Relaxed point defects in HgTe (Pnnm)

Each is one defect in a periodic cell, named by the atoms that it adds and removes. Nearby atoms may have rearranged, and its site needn't be the most stable one. Unless it was free, the lattice is the bulk crystal's, which may come from another functional.

One Te vacancy (Hg24Te23, charge +2), relaxed in r2SCAN+rVV10:
47
Lattice="7.9706 -7.3371 0 7.9706 7.3371 0 0 0 13.5803" pbc="T T T"
Te 7.171 -1.977 0.011
Hg 1.886 -1.385 0.011
Hg 9.811 -0.634 0.012
Te 7.063 5.461 0.015
Te 4.758 1.71 2.218
Hg 6.033 -3.092 2.322
Te 11.266 -1.548 2.257
Te 12.754 1.773 2.293
Hg 9.962 3.088 2.299
Te 3.213 -1.715 2.385
Hg 6.092 4.118 2.36
Hg 10.21 -3.932 2.935
Te 8.658 -5.423 4.541
Hg 13.757 0.415 4.534
Hg 5.955 0.546 4.492
Te 7.216 -1.919 4.555
Hg 1.962 -0.53 4.621
Hg 10 -0.461 4.582
Te 8.726 1.983 4.552
Te 7.186 5.395 4.585
Hg 9.944 -4.217 6.767
Hg 6.061 -3.164 6.796
Te 3.26 -1.692 6.802
Te 11.177 -1.739 6.791
Te 4.741 1.684 6.769
Te 12.717 1.74 6.775
Hg 9.96 3.204 6.765
Hg 5.989 4.128 6.815
Te 8.663 -5.426 9.005
Te 7.207 -1.917 9.038
Hg 1.975 -0.528 8.993
Hg 9.994 -0.46 8.998
Hg 13.767 0.419 9.005
Te 8.722 1.982 8.982
Te 7.194 5.395 9.028
Hg 5.942 0.544 9.055
Hg 10.174 -3.891 10.608
Te 3.213 -1.726 11.219
Hg 9.965 3.079 11.225
Hg 6.043 -3.1 11.283
Te 11.261 -1.536 11.328
Te 4.74 1.721 11.318
Te 12.759 1.767 11.259
Hg 6.077 4.133 11.26
Hg 6.033 0.577 13.542
Hg 13.664 0.525 13.567
Te 8.799 1.974 13.557

One Te vacancy (Hg24Te23, charge -2), loosely relaxed in r2SCAN+rVV10:
47
Lattice="7.9706 -7.3371 0 7.9706 7.3371 0 0 0 13.5803" pbc="T T T"
Te 7.246 5.514 0.033
Hg 6.068 0.495 0.082
Hg 13.769 0.542 0.127
Hg 10.122 -0.493 0.224
Hg 8.575 -4.613 1.442
Te 3.049 -1.544 1.967
Hg 5.769 -3.02 2.208
Te 4.773 1.781 2.163
Hg 9.863 3.288 2.23
Te 10.926 -2.118 2.29
Hg 5.83 4.394 2.262
Te 12.709 1.722 2.411
Te 7.132 -1.925 4.438
Hg 2.14 -0.536 4.428
Hg 10.138 -0.512 4.408
Hg 5.937 0.59 4.391
Te 8.992 -5.315 4.466
Te 8.83 1.944 4.495
Te 7.191 5.405 4.508
Hg 14.363 0.78 4.588
Hg 6.025 -3.097 6.734
Te 4.828 1.71 6.749
Te 3.22 -1.738 6.751
Te 11.137 -1.737 6.814
Te 12.869 1.694 6.815
Hg 10.041 3.076 6.778
Hg 5.937 4.283 6.763
Hg 9.862 -4.242 6.896
Hg 6.094 0.52 8.934
Te 8.918 1.839 9.049
Te 7.22 -2.02 9.056
Hg 2.168 -0.61 9.106
Hg 14.172 0.568 9.063
Te 7.22 5.302 9.065
Te 8.899 -5.446 9.245
Hg 10.128 -0.69 9.235
Hg 5.743 -3.032 11.236
Te 12.785 1.624 11.312
Te 5.044 1.674 11.286
Hg 9.957 3.168 11.283
Hg 5.921 4.337 11.391
Te 11.025 -2.02 11.544
Te 3.167 -1.697 11.495
Hg 10.135 -4.772 11.802
Te 7.149 -2.035 13.511
Hg 1.798 0.391 13.502
Te 8.835 1.919 13.558

One Te vacancy (Hg24Te23, charge -1, atomic moments summing to 0.6 μB), relaxed in r2SCAN+rVV10:
47
Lattice="7.9706 -7.3371 0 7.9706 7.3371 0 0 0 13.5803" pbc="T T T"
Te 7.217 -2.105 0.021
Hg 6.09 0.455 0.029
Hg 13.565 0.509 0.011
Te 7.221 5.607 0.02
Hg 9.932 -4.564 1.77
Te 3.075 -1.569 2.009
Hg 5.735 -3.054 2.23
Te 11.062 -1.91 2.2
Hg 9.88 3.262 2.239
Hg 5.979 4.327 2.21
Te 4.934 1.728 2.253
Te 12.627 1.691 2.362
Te 8.844 -5.398 4.39
Te 7.144 -2.023 4.492
Hg 2.103 -0.572 4.458
Hg 9.958 -0.637 4.46
Hg 14.131 0.623 4.53
Te 8.816 1.922 4.489
Te 7.194 5.368 4.536
Hg 6.032 0.515 4.555
Hg 9.858 -4.269 6.782
Hg 6.005 -3.152 6.817
Te 11.121 -1.76 6.783
Te 3.206 -1.731 6.782
Te 4.778 1.704 6.774
Te 12.795 1.667 6.791
Hg 10.02 3.081 6.755
Hg 5.95 4.234 6.79
Hg 6.056 0.526 8.968
Te 8.844 1.899 9.033
Te 7.167 -2.011 9.11
Hg 2.089 -0.597 9.109
Hg 10.012 -0.648 9.134
Hg 14.075 0.574 9.066
Te 7.181 5.343 9.069
Te 8.818 -5.426 9.153
Te 12.651 1.708 11.24
Te 4.993 1.693 11.318
Hg 9.893 3.236 11.279
Hg 5.752 -3.02 11.367
Te 11.063 -1.948 11.396
Hg 6.001 4.303 11.421
Te 3.076 -1.59 11.55
Hg 10.026 -4.645 11.691
Hg 10.054 -0.495 13.577
Hg 1.9 0.543 13.558
Te 8.8 1.955 13.556

One Hg vacancy (Hg23Te24, charge -2), relaxed in r2SCAN+rVV10:
47
Lattice="7.9706 -7.3371 0 7.9706 7.3371 0 0 0 13.5803" pbc="T T T"
Te 6.876 -1.609 0.014
Hg 9.657 -0.743 -0.001
Hg 2.035 -0.467 0.001
Te 7.198 5.424 0.012
Te 4.922 1.647 1.943
Hg 6.176 -3.18 2.147
Hg 9.951 3.141 2.127
Te 3.212 -1.708 2.248
Te 11.125 -1.698 2.227
Te 12.78 1.752 2.24
Hg 5.977 4.174 2.248
Hg 10.282 -4.389 2.261
Hg 5.857 0.64 4.353
Te 8.785 -5.374 4.471
Te 7.107 -1.895 4.521
Hg 1.985 -0.561 4.485
Hg 9.89 -0.592 4.486
Hg 13.944 0.557 4.5
Te 8.774 1.97 4.468
Te 7.141 5.378 4.527
Hg 9.989 -4.249 6.758
Hg 5.97 -3.079 6.804
Te 3.153 -1.716 6.793
Te 11.114 -1.697 6.795
Te 4.786 1.694 6.771
Te 12.757 1.732 6.774
Hg 9.905 3.113 6.772
Hg 5.933 4.226 6.813
Hg 13.958 0.568 9.041
Te 8.79 -5.368 9.058
Te 7.094 -1.904 9.093
Hg 1.989 -0.553 9.104
Hg 9.874 -0.595 9.099
Te 8.766 1.968 9.077
Te 7.145 5.381 9.084
Hg 5.845 0.636 9.191
Hg 10.274 -4.382 11.273
Te 3.209 -1.714 11.332
Te 12.781 1.743 11.311
Te 11.124 -1.695 11.352
Hg 9.953 3.129 11.409
Hg 5.978 4.169 11.364
Hg 6.163 -3.187 11.483
Te 4.903 1.646 11.599
Te 8.811 -5.308 13.558
Hg 14.002 0.579 13.568
Te 8.689 1.924 13.564

One interstitial Te atom (Hg24Te25, charge -2), relaxed in r2SCAN+rVV10:
49
Lattice="7.9706 -7.3371 0 7.9706 7.3371 0 0 0 13.5803" pbc="T T T"
Te 7.358 -2.095 0.013
Te 8.777 -5.443 0.089
Hg 6.312 0.454 0.082
Te 8.824 2.148 0.13
Hg 10.193 -4.189 2.22
Te 12.788 1.717 2.245
Hg 6.109 -3.167 2.251
Te 11.244 -1.641 2.281
Te 3.366 -1.542 2.296
Te 4.937 1.733 2.252
Hg 10.148 3.332 2.303
Hg 6.006 4.299 2.309
Te 8.855 -5.412 4.426
Te 8.75 2.113 4.402
Te 7.331 -2.092 4.515
Hg 10.196 -0.221 4.53
Hg 6.195 0.408 4.458
Hg 14.003 0.577 4.526
Hg 2.123 -0.548 4.641
Te 7.217 5.43 4.588
Te 11.02 -1.72 6.649
Te 4.965 1.503 6.648
Te 12.598 1.753 6.666
Hg 9.89 3.185 6.736
Hg 5.772 4.158 6.666
Hg 6.023 -3.189 6.804
Hg 9.696 -4.401 6.872
Te 3.153 -1.68 6.955
Te 7.942 -5.672 8.939
Te 7.27 -2.007 9.031
Hg 13.461 0.312 9.035
Hg 6.184 0.556 9.041
Te 8.872 1.923 9.04
Hg 1.574 -0.551 9.053
Hg 10.395 -0.453 9.119
Te 3.355 3.01 9.104
Te 6.845 5.171 9.084
Hg 9.574 -4.61 11.177
Te 3.126 -1.631 11.203
Hg 6.039 -3.119 11.296
Hg 9.856 3.233 11.315
Te 12.609 1.811 11.354
Te 10.982 -1.816 11.51
Te 5.016 1.471 11.474
Hg 5.727 4.154 11.481
Hg 13.908 0.547 13.473
Hg 2.06 -0.588 13.564
Hg 10.294 -0.175 13.562
Te 7.172 5.425 13.571

One interstitial Te atom (Hg24Te25, charge -1, atomic moments summing to 0.6 μB), loosely relaxed in r2SCAN+rVV10:
49
Lattice="7.9706 -7.3371 0 7.9706 7.3371 0 0 0 13.5803" pbc="T T T"
Te 8.748 -5.436 0.05
Hg 10.274 -0.152 0.024
Hg 6.234 0.467 0.138
Te 8.79 2.155 0.131
Te 7.188 5.45 0.063
Hg 10.077 -4.149 2.193
Hg 6.103 -3.174 2.168
Te 4.86 1.744 2.234
Te 11.232 -1.66 2.307
Te 3.341 -1.582 2.279
Te 12.782 1.715 2.263
Hg 6.016 4.252 2.349
Hg 10.115 3.291 2.363
Hg 6.08 0.387 4.446
Te 8.741 2 4.436
Te 8.857 -5.389 4.455
Te 7.25 -2.104 4.501
Hg 9.971 -0.476 4.528
Hg 14.043 0.556 4.504
Hg 2.152 -0.504 4.608
Te 7.266 5.411 4.577
Te 4.876 1.534 6.634
Te 12.602 1.692 6.649
Hg 9.907 3.149 6.706
Hg 5.94 4.088 6.677
Hg 5.969 -3.221 6.812
Te 11.089 -1.721 6.762
Hg 9.71 -4.225 6.873
Te 3.16 -1.712 6.906
Te 8.084 -5.637 8.864
Hg 6.207 0.521 8.939
Te 7.266 -2.029 8.997
Hg 1.609 -0.604 9.017
Hg 13.536 0.361 9.016
Te 8.861 1.947 9.047
Te 6.933 5.242 9.086
Hg 10.347 -0.421 9.234
Te 3.511 3.126 9.214
Hg 9.531 -4.508 11.167
Hg 5.979 -3.112 11.249
Te 3.13 -1.616 11.207
Te 12.638 1.788 11.324
Hg 9.866 3.246 11.346
Te 5.043 1.509 11.376
Hg 5.903 4.152 11.519
Te 11.037 -1.809 11.579
Te 7.314 -2.057 13.518
Hg 13.875 0.542 13.495
Hg 2.067 -0.563 13.569

One interstitial Hg atom (Hg25Te24, charge +2), loosely relaxed in r2SCAN+rVV10:
49
Lattice="7.9706 -7.3371 0 7.9706 7.3371 0 0 0 13.5803" pbc="T T T"
Te 8.724 -5.442 0.032
Te 7.22 -2.032 0.086
Hg 10.024 -0.405 0.138
Hg 13.874 0.56 0.071
Te 7.161 5.434 0.054
Hg 5.994 0.38 0.381
Hg 9.865 -4.134 2.245
Te 3.216 -1.692 2.232
Hg 9.918 3.2 2.222
Hg 5.98 -3.211 2.348
Te 11.196 -1.729 2.272
Te 12.672 1.697 2.312
Te 4.702 1.766 2.341
Hg 6.024 4.187 2.317
Te 8.714 1.934 4.429
Te 8.758 -5.355 4.529
Hg 2.07 -0.456 4.471
Hg 9.936 -0.534 4.496
Hg 5.907 0.489 4.544
Hg 13.995 0.517 4.489
Te 7.269 5.397 4.513
Te 7.175 -1.954 4.556
Hg 10.07 3.173 6.501
Hg 5.997 4.148 6.623
Te 3.274 -1.672 6.711
Te 11.212 -1.731 6.703
Te 12.784 1.733 6.717
Hg 9.89 -4.153 6.803
Te 4.743 1.71 6.803
Hg 6.113 -3.18 6.868
Hg 6.29 0.588 8.803
Hg 1.641 -1.186 8.88
Hg 10.105 -0.445 8.898
Te 8.902 2.038 8.851
Hg 13.763 0.529 9.022
Te 6.955 5.353 9.045
Te 8.714 -5.349 9.093
Te 7.276 -1.959 9.083
Hg 3.045 1.118 10.239
Hg 5.967 -3.019 11.344
Te 3.166 -1.805 11.292
Te 11.112 -1.582 11.315
Te 12.785 1.77 11.338
Hg 10.002 2.921 11.26
Te 5.425 1.629 11.384
Hg 5.754 4.411 11.47
Hg 9.527 -3.78 11.558
Hg 2 -0.593 13.542
Te 8.721 2.009 13.552

One interstitial Hg atom (Hg25Te24, charge +1, atomic moments summing to 0.7 μB), loosely relaxed in r2SCAN+rVV10:
49
Lattice="7.9706 -7.3371 0 7.9706 7.3371 0 0 0 13.5803" pbc="T T T"
Te 8.783 -5.386 0.001
Te 7.221 -1.979 0.082
Hg 9.995 -0.465 0.094
Hg 5.958 0.456 0.083
Hg 13.946 0.592 0.075
Te 8.694 1.965 0.052
Te 7.253 5.473 0.152
Hg 9.977 -4.171 2.243
Hg 9.934 3.245 2.228
Hg 5.983 -3.142 2.341
Te 3.236 -1.654 2.274
Te 11.224 -1.711 2.274
Te 4.758 1.719 2.295
Te 12.692 1.742 2.293
Hg 6.03 4.152 2.327
Te 8.699 1.964 4.423
Te 8.745 -5.358 4.484
Hg 2.022 -0.477 4.535
Hg 9.967 -0.484 4.456
Hg 13.918 0.543 4.502
Te 7.233 5.435 4.527
Te 7.203 -1.938 4.565
Hg 5.913 0.498 4.562
Hg 9.897 -4.034 6.639
Hg 10.097 2.995 6.573
Hg 5.924 4.193 6.613
Te 3.23 -1.766 6.727
Te 11.189 -1.601 6.744
Te 4.736 1.733 6.798
Te 12.832 1.733 6.807
Hg 6.075 -3.12 6.857
Hg 9.52 5.529 8.949
Te 8.646 -4.988 9.039
Hg 9.968 -0.555 9.041
Te 8.851 1.996 8.97
Te 7.158 -1.829 9.111
Hg 14.16 0.718 9.081
Hg 6.148 0.755 9.111
Te 6.827 5.348 9.085
Hg 2.961 0.712 9.351
Te 3.175 -1.835 11.329
Te 12.828 1.739 11.34
Hg 9.846 -3.962 11.447
Hg 6.03 -3.089 11.377
Te 11.196 -1.574 11.36
Hg 10.019 2.912 11.381
Te 4.846 1.803 11.453
Hg 5.983 4.304 11.6
Hg 2.073 -0.514 13.546

Te in place of one Hg atom (Hg23Te25, charge +4), loosely relaxed in r2SCAN+rVV10:
48
Lattice="7.9706 -7.3371 0 7.9706 7.3371 0 0 0 13.5803" pbc="T T T"
Te 8.672 -5.007 0.015
Te 7.311 -2.571 0.021
Hg 1.75 -1.411 0.016
Hg 9.787 -0.753 0.038
Te 4.846 1.804 2.177
Te 11.21 -1.666 2.282
Te 3.286 -1.628 2.29
Te 12.682 1.634 2.255
Hg 6.012 4.363 2.406
Hg 9.906 -4.063 2.501
Hg 5.937 -3.263 2.548
Hg 10.087 3.225 2.643
Te 8.705 -5.403 4.558
Te 7.212 -1.918 4.571
Hg 2.036 -0.497 4.592
Hg 10.058 -0.507 4.592
Hg 5.919 0.505 4.574
Hg 13.843 0.488 4.579
Te 8.705 1.895 4.573
Te 7.233 5.419 4.613
Hg 9.841 -4.126 6.791
Hg 6.043 -3.155 6.832
Te 3.243 -1.725 6.79
Te 11.207 -1.741 6.803
Te 4.678 1.74 6.766
Te 12.712 1.754 6.785
Hg 9.94 3.176 6.759
Hg 5.981 4.164 6.794
Hg 5.934 0.469 8.896
Te 8.707 1.878 8.946
Te 8.708 -5.402 9.027
Hg 2.035 -0.492 8.973
Hg 10.077 -0.516 9.037
Hg 13.83 0.484 9
Te 7.225 5.415 8.977
Te 7.229 -1.941 9.08
Hg 10.04 3.251 10.873
Hg 9.892 -4.076 11.105
Hg 5.888 -3.229 11.11
Hg 5.971 4.376 11.179
Te 11.196 -1.677 11.348
Te 3.258 -1.629 11.298
Te 12.661 1.64 11.312
Te 4.845 1.783 11.353
Te 6.3 0.765 13.546
Te 8.839 1.943 13.542
Hg 14.086 0.761 13.564
Te 7.018 5.438 13.578

Te in place of one Hg atom (Hg23Te25, charge +2), relaxed in r2SCAN+rVV10:
48
Lattice="7.9706 -7.3371 0 7.9706 7.3371 0 0 0 13.5803" pbc="T T T"
Te 7.172 -2.09 0.007
Hg 10.116 -0.671 0.014
Hg 1.891 -0.554 0.025
Te 7.146 5.36 0.009
Te 3.193 -1.664 2.246
Hg 9.837 -4.171 2.296
Te 11.199 -1.762 2.338
Te 4.739 1.735 2.273
Te 12.709 1.667 2.254
Hg 6.007 4.25 2.321
Hg 5.915 -3.171 2.387
Hg 9.978 3.199 2.472
Te 8.726 -5.397 4.548
Hg 13.918 0.513 4.528
Te 7.182 -1.95 4.551
Hg 2.032 -0.518 4.557
Hg 9.995 -0.524 4.577
Hg 5.923 0.496 4.565
Te 8.721 1.921 4.56
Te 7.206 5.379 4.563
Hg 9.899 -4.148 6.775
Hg 5.996 -3.159 6.82
Te 3.22 -1.709 6.802
Te 11.199 -1.721 6.8
Te 4.718 1.731 6.777
Te 12.73 1.709 6.777
Hg 9.974 3.16 6.766
Hg 6.009 4.172 6.801
Te 8.725 -5.403 9.01
Hg 2.019 -0.53 9.047
Hg 10.003 -0.519 9.028
Hg 5.928 0.485 8.956
Hg 13.902 0.52 9.037
Te 8.723 1.922 8.981
Te 7.192 5.386 9.038
Te 7.186 -1.958 9.072
Hg 9.936 3.2 11.095
Hg 9.846 -4.182 11.248
Hg 5.874 -3.156 11.232
Te 11.195 -1.765 11.264
Te 4.742 1.724 11.272
Te 12.69 1.669 11.306
Hg 6 4.246 11.284
Te 3.165 -1.668 11.363
Te 8.73 -5.338 13.568
Hg 13.953 0.556 13.562
Te 6.346 0.741 13.56
Te 9.077 1.959 13.574

Te in place of one Hg atom (Hg23Te25, charge +3, atomic moments summing to 0.6 μB), loosely relaxed in r2SCAN+rVV10:
48
Lattice="7.9706 -7.3371 0 7.9706 7.3371 0 0 0 13.5803" pbc="T T T"
Te 8.616 -4.904 0.008
Te 7.282 -2.384 0.015
Hg 1.737 -1.461 0.023
Hg 9.899 -0.712 0.028
Te 6.991 5.373 0.005
Te 3.246 -1.664 2.319
Te 11.203 -1.667 2.318
Te 12.737 1.65 2.253
Te 4.72 1.745 2.285
Hg 5.958 4.255 2.431
Hg 9.875 -4.066 2.485
Hg 5.942 -3.213 2.497
Hg 10.07 3.146 2.506
Te 8.706 -5.405 4.577
Te 7.222 -1.93 4.579
Hg 2.014 -0.508 4.596
Hg 10.039 -0.475 4.602
Hg 5.929 0.483 4.586
Hg 13.857 0.48 4.565
Te 8.709 1.932 4.558
Te 7.226 5.405 4.588
Hg 9.893 -4.13 6.786
Hg 6.033 -3.173 6.826
Te 3.248 -1.715 6.794
Te 11.219 -1.724 6.8
Te 4.706 1.736 6.776
Te 12.71 1.732 6.779
Hg 9.944 3.187 6.755
Hg 6.009 4.161 6.797
Hg 5.944 0.459 8.915
Te 8.723 -5.406 9.007
Hg 2.025 -0.509 8.991
Hg 10.058 -0.49 9.024
Hg 13.858 0.488 9.001
Te 8.717 1.916 8.953
Te 7.227 5.41 8.996
Te 7.232 -1.951 9.06
Hg 10.03 3.165 11.006
Hg 9.882 -4.074 11.11
Hg 5.896 -3.183 11.151
Hg 5.954 4.27 11.157
Te 3.225 -1.666 11.289
Te 11.205 -1.674 11.309
Te 4.741 1.737 11.254
Te 12.724 1.652 11.302
Te 9.066 1.975 13.548
Hg 14.111 0.701 13.56
Te 6.231 1.005 13.558

Te in place of one Hg atom (Hg23Te25, charge +1, atomic moments summing to 0.6 μB), loosely relaxed in r2SCAN+rVV10:
48
Lattice="7.9706 -7.3371 0 7.9706 7.3371 0 0 0 13.5803" pbc="T T T"
Te 8.773 -5.327 0.001
Te 7.241 -2.149 0.008
Hg 2.026 -0.512 0.018
Hg 9.898 -0.502 0.022
Te 7.209 5.436 0.018
Te 11.202 -1.714 2.233
Hg 9.947 3.105 2.151
Hg 9.966 -4.187 2.305
Te 3.156 -1.737 2.311
Te 12.723 1.679 2.255
Te 4.817 1.781 2.311
Hg 6.056 4.278 2.271
Hg 5.931 -3.157 2.363
Te 8.756 -5.393 4.523
Te 7.216 -1.951 4.534
Hg 10.054 -0.522 4.515
Hg 13.929 0.534 4.525
Te 8.813 1.957 4.496
Hg 1.998 -0.544 4.579
Hg 6.098 0.57 4.593
Te 7.19 5.386 4.569
Hg 9.892 -4.16 6.784
Hg 6.006 -3.126 6.799
Te 3.221 -1.721 6.806
Te 11.176 -1.714 6.803
Te 4.751 1.721 6.761
Te 12.75 1.726 6.779
Hg 9.949 3.14 6.779
Hg 5.962 4.205 6.809
Hg 6.071 0.56 8.939
Hg 2.017 -0.525 9.032
Hg 13.934 0.518 9.014
Te 7.209 5.379 9.039
Te 8.758 -5.383 9.052
Te 7.207 -1.949 9.066
Hg 10.048 -0.533 9.099
Te 8.8 1.942 9.05
Hg 5.923 -3.163 11.241
Te 4.795 1.803 11.216
Hg 9.956 -4.178 11.277
Te 3.144 -1.747 11.305
Te 12.724 1.671 11.292
Hg 6.056 4.292 11.346
Te 11.2 -1.709 11.379
Hg 9.935 3.085 11.382
Te 5.487 0.268 13.541
Hg 13.966 0.597 13.565
Te 8.646 1.947 13.571

Hg in place of one Te atom (Hg25Te23, charge +2), relaxed in r2SCAN+rVV10:
48
Lattice="7.9706 -7.3371 0 7.9706 7.3371 0 0 0 13.5803" pbc="T T T"
Hg 9.505 -5.387 0
Te 7.176 -2.045 0
Hg 1.8 -1.108 0.003
Hg 9.782 -0.599 0.012
Te 7.045 5.502 0.007
Te 11.228 -1.6 2.225
Te 4.801 1.707 2.214
Hg 6.014 -3.117 2.321
Te 3.19 -1.693 2.313
Te 12.708 1.764 2.291
Hg 9.919 3.127 2.285
Hg 6.074 4.153 2.349
Hg 10.142 -4.021 2.78
Te 8.663 -5.443 4.537
Te 7.19 -1.928 4.544
Hg 13.763 0.441 4.529
Hg 5.964 0.557 4.522
Te 8.741 1.956 4.543
Hg 1.979 -0.553 4.592
Hg 9.991 -0.511 4.558
Te 7.168 5.399 4.578
Hg 9.91 -4.214 6.777
Hg 6.034 -3.161 6.788
Te 3.239 -1.704 6.796
Te 11.154 -1.745 6.796
Te 4.728 1.704 6.771
Te 12.702 1.731 6.775
Hg 9.943 3.184 6.77
Hg 5.974 4.155 6.815
Te 8.655 -5.445 9.018
Te 7.186 -1.926 9.035
Hg 1.991 -0.542 9.003
Hg 9.981 -0.506 9.029
Hg 13.764 0.446 9.02
Hg 5.953 0.553 9.021
Te 8.739 1.963 9.004
Te 7.175 5.405 9.031
Hg 10.12 -3.996 10.765
Hg 9.925 3.135 11.246
Hg 6.023 -3.125 11.264
Te 3.195 -1.69 11.273
Te 4.79 1.711 11.319
Te 12.71 1.763 11.267
Hg 6.059 4.163 11.259
Te 11.221 -1.595 11.359
Hg 6.042 0.518 13.548
Hg 13.728 0.607 13.567
Te 8.765 1.992 13.554

Hg in place of one Te atom (Hg25Te23, charge -2), relaxed in r2SCAN+rVV10:
48
Lattice="7.9706 -7.3371 0 7.9706 7.3371 0 0 0 13.5803" pbc="T T T"
Te 7.379 -1.95 0.016
Hg 6.123 0.551 0.027
Hg 14.159 0.664 0.01
Te 6.801 5.201 0.019
Hg 9.874 -3.881 1.754
Hg 6.019 -3.147 2.175
Te 3.114 -1.681 2.239
Te 4.667 1.574 2.211
Te 11.354 -1.435 2.345
Te 12.746 1.739 2.256
Hg 10.014 3.07 2.311
Hg 5.889 4.032 2.477
Te 8.815 -5.345 4.3
Te 7.154 -1.95 4.512
Hg 5.884 0.519 4.531
Hg 14.148 0.736 4.524
Te 8.675 1.967 4.537
Hg 1.943 -0.527 4.564
Hg 9.921 -0.516 4.551
Te 7.111 5.405 4.569
Hg 9.661 -4.262 6.734
Hg 6.014 -3.169 6.804
Te 11.059 -1.787 6.782
Te 3.197 -1.711 6.8
Te 4.669 1.693 6.789
Te 12.723 1.694 6.776
Hg 9.943 3.146 6.756
Hg 5.859 4.198 6.793
Hg 9.934 -0.569 9.05
Hg 1.986 -0.495 9.049
Hg 5.96 0.494 8.984
Hg 14.157 0.705 9.008
Te 8.726 1.934 8.992
Te 7.153 5.386 9.006
Te 7.174 -1.998 9.095
Te 8.82 -5.327 9.193
Hg 5.992 4.025 11.136
Te 11.343 -1.531 11.241
Hg 10.049 3.077 11.19
Te 4.784 1.552 11.318
Te 12.776 1.712 11.291
Te 3.147 -1.68 11.357
Hg 6.042 -3.167 11.463
Hg 10.067 -4.075 11.759
Hg 8.71 -5.644 13.547
Te 8.819 1.99 13.537
Hg 1.486 -1.227 13.575
Hg 10.21 -0.421 13.561

Hg in place of one Te atom (Hg25Te23, charge -4), loosely relaxed in r2SCAN+rVV10:
48
Lattice="7.9706 -7.3371 0 7.9706 7.3371 0 0 0 13.5803" pbc="T T T"
Te 7.183 -1.752 0.033
Hg 2.08 0.447 0.007
Hg 14.175 0.362 0.003
Hg 5.926 0.704 0.002
Te 7.214 5.141 0.005
Hg 9.878 -4.056 1.734
Te 3.201 -1.774 2.116
Hg 5.91 -3.198 2.193
Te 12.738 1.607 2.25
Te 11.322 -1.489 2.283
Te 4.686 1.648 2.346
Hg 10.083 3.049 2.276
Hg 5.882 4.157 2.282
Te 8.854 -5.47 4.307
Hg 2.062 -0.667 4.401
Te 7.209 -2.062 4.52
Hg 6.012 0.443 4.497
Hg 14.174 0.651 4.522
Te 8.742 1.887 4.498
Te 7.14 5.316 4.546
Hg 9.958 -0.62 4.558
Hg 9.768 -4.449 6.741
Hg 9.957 3.075 6.744
Hg 5.978 -3.158 6.832
Te 11.097 -1.898 6.776
Te 3.178 -1.762 6.795
Te 4.738 1.594 6.783
Te 12.768 1.645 6.775
Hg 5.926 4.114 6.793
Hg 9.908 -0.68 9.001
Hg 14.168 0.632 9.023
Te 8.762 1.87 9.001
Te 7.146 5.305 9.041
Te 7.173 -2.044 9.134
Hg 6.016 0.488 9.078
Te 8.849 -5.445 9.188
Hg 2.078 -0.626 9.179
Te 4.673 1.658 11.246
Hg 10.096 3.058 11.198
Te 11.311 -1.493 11.275
Te 12.734 1.589 11.295
Hg 5.884 4.158 11.304
Hg 5.898 -3.215 11.493
Te 3.18 -1.758 11.465
Hg 9.894 -4.059 11.772
Hg 7.871 -4.86 13.514
Te 8.773 1.999 13.532
Hg 9.997 -0.49 13.574

Hg in place of one Te atom (Hg25Te23, charge +1, atomic moments summing to 0.6 μB), loosely relaxed in r2SCAN+rVV10:
48
Lattice="7.9706 -7.3371 0 7.9706 7.3371 0 0 0 13.5803" pbc="T T T"
Te 7.25 -2.023 0.006
Hg 9.3 -5.438 0.055
Hg 1.79 -0.949 0.069
Te 11.198 -1.629 2.173
Te 4.786 1.702 2.228
Hg 6.052 -3.133 2.289
Te 3.243 -1.742 2.324
Te 12.75 1.733 2.254
Hg 9.948 3.11 2.275
Hg 6.042 4.163 2.33
Hg 10.055 -4.062 2.64
Te 8.686 -5.457 4.519
Hg 9.977 -0.539 4.508
Hg 5.963 0.547 4.53
Hg 13.802 0.454 4.521
Te 8.747 1.946 4.528
Te 7.19 -1.943 4.554
Hg 2.019 -0.557 4.561
Te 7.182 5.388 4.559
Hg 9.939 -4.201 6.77
Hg 6.016 -3.159 6.817
Te 3.227 -1.7 6.811
Te 11.175 -1.725 6.752
Te 4.742 1.71 6.784
Te 12.704 1.722 6.764
Hg 9.932 3.183 6.762
Hg 5.986 4.174 6.816
Te 8.718 -5.391 9.011
Hg 2.018 -0.501 9.04
Hg 9.984 -0.505 8.988
Hg 13.908 0.521 8.995
Te 8.725 1.958 8.991
Te 7.181 5.393 9.047
Te 7.179 -1.925 9.052
Hg 5.935 0.552 9.062
Hg 9.818 -4.038 11.244
Te 12.752 1.765 11.245
Hg 9.922 3.143 11.221
Hg 5.975 4.151 11.237
Hg 6.047 -3.131 11.321
Te 3.175 -1.699 11.312
Te 11.221 -1.599 11.26
Te 4.731 1.687 11.347
Hg 9.899 -0.517 13.479
Hg 6.035 0.513 13.547
Hg 13.801 0.578 13.52
Te 8.765 2.011 13.549
Te 7.058 5.441 13.567

Hg in place of one Te atom (Hg25Te23, charge -1, atomic moments summing to 0.6 μB), relaxed in r2SCAN+rVV10:
48
Lattice="7.9706 -7.3371 0 7.9706 7.3371 0 0 0 13.5803" pbc="T T T"
Te 7.353 -1.973 0.025
Hg 6.136 0.544 0.042
Te 6.82 5.202 0.009
Hg 9.983 -3.953 1.763
Hg 6.022 -3.169 2.198
Te 3.137 -1.683 2.241
Te 4.692 1.604 2.213
Te 12.752 1.706 2.243
Te 11.307 -1.481 2.314
Hg 10.008 3.086 2.305
Hg 5.919 4.059 2.474
Te 8.811 -5.311 4.31
Te 7.141 -1.952 4.514
Hg 1.968 -0.489 4.54
Hg 9.906 -0.533 4.548
Hg 5.895 0.528 4.534
Hg 14.114 0.707 4.531
Te 8.691 1.962 4.522
Te 7.143 5.415 4.564
Hg 9.74 -4.261 6.758
Hg 6.004 -3.159 6.807
Te 11.077 -1.771 6.779
Te 3.172 -1.703 6.786
Te 4.684 1.724 6.782
Te 12.728 1.701 6.779
Hg 9.914 3.152 6.762
Hg 5.891 4.223 6.799
Hg 9.921 -0.58 9.045
Hg 2.002 -0.48 9.045
Hg 5.935 0.512 8.984
Hg 14.114 0.686 9.025
Te 8.715 1.926 8.995
Te 7.162 5.4 9.024
Te 7.152 -1.979 9.093
Te 8.815 -5.317 9.217
Hg 5.987 4.022 11.132
Hg 10.019 3.094 11.183
Te 3.15 -1.682 11.347
Te 11.315 -1.554 11.258
Te 4.772 1.551 11.347
Te 12.759 1.728 11.293
Hg 6.037 -3.158 11.444
Hg 10.115 -4.093 11.748
Hg 8.665 -5.66 13.548
Hg 10.174 -0.406 13.547
Te 8.813 2.003 13.541
Hg 1.511 -1.249 13.578
Hg 14.11 0.628 13.556
